Relaxed structures: V2Ga

The outermost plane of Ga on both faces of a (110) film of V2Ga was replaced by Al, Ge or Sn. The film has 15 atoms in its cell. They relaxed, at the in-plane lattice that an earlier step gave it.

A (110) film of V2Ga, about 11 Å thick, spin-polarized, relaxed in PBEsol (GPAW):
15
Lattice="4.7245 0.0001 0 -2.0425 3.8893 0 0 0 21.7863" pbc="T T F"
Ga -1.021 1.945 6.269
V 1.282 0.673 6.559
V 1.4 3.216 6.559
Ga 0 0 8.739
V 2.367 1.243 8.652
V 0.315 2.646 8.652
V 1.334 0.7 10.893
Ga -1.021 1.945 10.893
V 1.348 3.189 10.893
Ga 0 0 13.048
V 2.367 1.243 13.134
V 0.315 2.646 13.134
V 1.282 0.673 15.227
V 1.4 3.216 15.227
Ga -1.021 1.945 15.518

A (110) film of V2Ga, about 11 Å thick, spin-polarized, relaxed in LDA (our DFT code) (doubtful):
15
Lattice="4.7245 0.0001 0 -2.0425 3.8893 0 0 0 21.7863" pbc="T T F"
Ga -1.021 1.945 6.409
V 1.304 0.685 6.665
V 1.378 3.204 6.665
V 2.347 1.233 8.691
V 0.335 2.657 8.691
Ga 0 0 8.783
V 1.336 0.702 10.893
Ga -1.021 1.945 10.893
V 1.346 3.188 10.893
Ga 0 0 13.003
V 2.347 1.233 13.095
V 0.335 2.657 13.095
V 1.304 0.685 15.121
V 1.378 3.204 15.121
Ga -1.021 1.945 15.377

A (110) film of V2Ga, about 11 Å thick, spin-polarized, relaxed in r2SCAN (our DFT code):
15
Lattice="4.7245 0.0001 0 -2.0425 3.8893 0 0 0 21.7863" pbc="T T F"
Ga -1.021 1.945 6.234
V 1.268 0.666 6.509
V 1.414 3.224 6.509
V 2.373 1.246 8.647
V 0.309 2.643 8.647
Ga 0 0 8.737
V 1.33 0.698 10.893
Ga -1.021 1.945 10.893
V 1.352 3.191 10.893
Ga 0 0 13.049
V 2.373 1.246 13.139
V 0.309 2.643 13.139
V 1.268 0.666 15.277
V 1.414 3.224 15.277
Ga -1.021 1.945 15.552

A (110) film of V2Ga, about 11 Å thick, with Al for the outermost Ga, spin-polarized, relaxed in PBEsol (GPAW):
15
Lattice="4.7245 0.0001 0 -2.0425 3.8893 0 0 0 22.1688" pbc="T T F"
Al -1.021 1.945 6.449
V 1.307 0.686 6.75
V 1.375 3.203 6.75
V 2.377 1.248 8.85
V 0.305 2.641 8.85
Ga 0 0 8.909
V 1.327 0.697 11.084
Ga -1.021 1.945 11.084
V 1.355 3.192 11.084
Ga 0 0 13.26
V 2.377 1.248 13.319
V 0.305 2.641 13.319
V 1.307 0.686 15.419
V 1.375 3.203 15.419
Al -1.021 1.945 15.72

A (110) film of V2Ga, about 11 Å thick, with Al for the outermost Ga, spin-polarized, relaxed in LDA (our DFT code) (doubtful):
15
Lattice="4.7245 0.0001 0 -2.0425 3.8893 0 0 0 22.1688" pbc="T T F"
Al -1.021 1.945 6.558
V 1.331 0.699 6.856
V 1.351 3.191 6.856
V 2.362 1.24 8.892
V 0.32 2.649 8.892
Ga 0 0 8.954
V 1.335 0.701 11.084
Ga -1.021 1.945 11.084
V 1.347 3.188 11.084
Ga 0 0 13.214
V 2.362 1.24 13.277
V 0.32 2.649 13.277
V 1.331 0.699 15.313
V 1.351 3.191 15.313
Al -1.021 1.945 15.611

A (110) film of V2Ga, about 11 Å thick, with Al for the outermost Ga, spin-polarized, relaxed in r2SCAN (our DFT code) (doubtful):
15
Lattice="4.7245 0.0001 0 -2.0425 3.8893 0 0 0 22.1688" pbc="T T F"
Al -1.021 1.945 6.431
V 1.291 0.678 6.708
V 1.391 3.212 6.708
V 2.373 1.246 8.845
V 0.309 2.643 8.845
Ga 0 0 8.91
V 1.326 0.696 11.084
Ga -1.021 1.945 11.084
V 1.356 3.193 11.084
Ga 0 0 13.259
V 2.373 1.246 13.324
V 0.309 2.643 13.324
V 1.291 0.678 15.461
V 1.391 3.212 15.461
Al -1.021 1.945 15.738

A (110) film of V2Ga, about 11 Å thick, with Ge for the outermost Ga, spin-polarized, relaxed in PBEsol (GPAW):
15
Lattice="4.7245 0.0001 0 -2.0425 3.8893 0 0 0 22.1688" pbc="T T F"
Ge -1.021 1.945 6.449
V 1.283 0.674 6.765
V 1.399 3.215 6.765
V 2.386 1.253 8.834
V 0.296 2.637 8.834
Ga 0 0 8.946
V 1.339 0.703 11.084
Ga -1.021 1.945 11.084
V 1.343 3.186 11.084
Ga 0 0 13.223
V 2.386 1.253 13.335
V 0.296 2.637 13.335
V 1.283 0.674 15.404
V 1.399 3.215 15.404
Ge -1.021 1.945 15.72

A (110) film of V2Ga, about 11 Å thick, with Ge for the outermost Ga, spin-polarized, relaxed in LDA (our DFT code) (doubtful):
15
Lattice="4.7245 0.0001 0 -2.0425 3.8893 0 0 0 22.1688" pbc="T T F"
Ge -1.021 1.945 6.57
V 1.299 0.682 6.864
V 1.383 3.207 6.864
V 2.367 1.243 8.877
V 0.315 2.647 8.877
Ga 0 0 8.992
V 1.347 0.707 11.084
Ga -1.021 1.945 11.084
V 1.335 3.182 11.084
Ga 0 0 13.176
V 2.367 1.243 13.292
V 0.315 2.647 13.292
V 1.299 0.682 15.305
V 1.383 3.207 15.305
Ge -1.021 1.945 15.598

A (110) film of V2Ga, about 11 Å thick, with Ge for the outermost Ga, spin-polarized, relaxed in r2SCAN (our DFT code) (doubtful):
15
Lattice="4.7245 0.0001 0 -2.0425 3.8893 0 0 0 22.1688" pbc="T T F"
Ge -1.021 1.945 6.403
V 1.242 0.652 6.723
V 1.441 3.237 6.723
V 2.388 1.254 8.818
V 0.294 2.635 8.818
Ga 0 0 8.962
V 1.341 0.704 11.084
Ga -1.021 1.945 11.084
V 1.341 3.185 11.084
Ga 0 0 13.207
V 2.388 1.254 13.35
V 0.294 2.635 13.35
V 1.242 0.652 15.446
V 1.441 3.237 15.446
Ge -1.021 1.945 15.765

A (110) film of V2Ga, about 11 Å thick, with Sn for the outermost Ga, spin-polarized, relaxed in PBEsol (GPAW):
15
Lattice="4.7245 0.0001 0 -2.0425 3.8893 0 0 0 22.1688" pbc="T T F"
Sn -1.021 1.945 6.103
V 1.304 0.685 6.779
V 1.378 3.205 6.779
V 2.402 1.262 8.834
V 0.28 2.628 8.834
Ga 0 0 8.935
V 1.337 0.702 11.084
Ga -1.021 1.945 11.084
V 1.345 3.187 11.084
Ga 0 0 13.234
V 2.402 1.262 13.334
V 0.28 2.628 13.334
V 1.304 0.685 15.389
V 1.378 3.205 15.389
Sn -1.021 1.945 16.066

A (110) film of V2Ga, about 11 Å thick, with Sn for the outermost Ga, spin-polarized, relaxed in LDA (our DFT code) (doubtful):
15
Lattice="4.7245 0.0001 0 -2.0425 3.8893 0 0 0 22.1688" pbc="T T F"
Sn -1.021 1.945 6.237
V 1.318 0.692 6.875
V 1.364 3.197 6.875
V 2.385 1.252 8.881
V 0.297 2.637 8.881
Ga 0 0 8.98
V 1.348 0.708 11.084
Ga -1.021 1.945 11.084
V 1.334 3.182 11.084
Ga 0 0 13.189
V 2.385 1.252 13.288
V 0.297 2.637 13.288
V 1.318 0.692 15.294
V 1.364 3.197 15.294
Sn -1.021 1.945 15.932
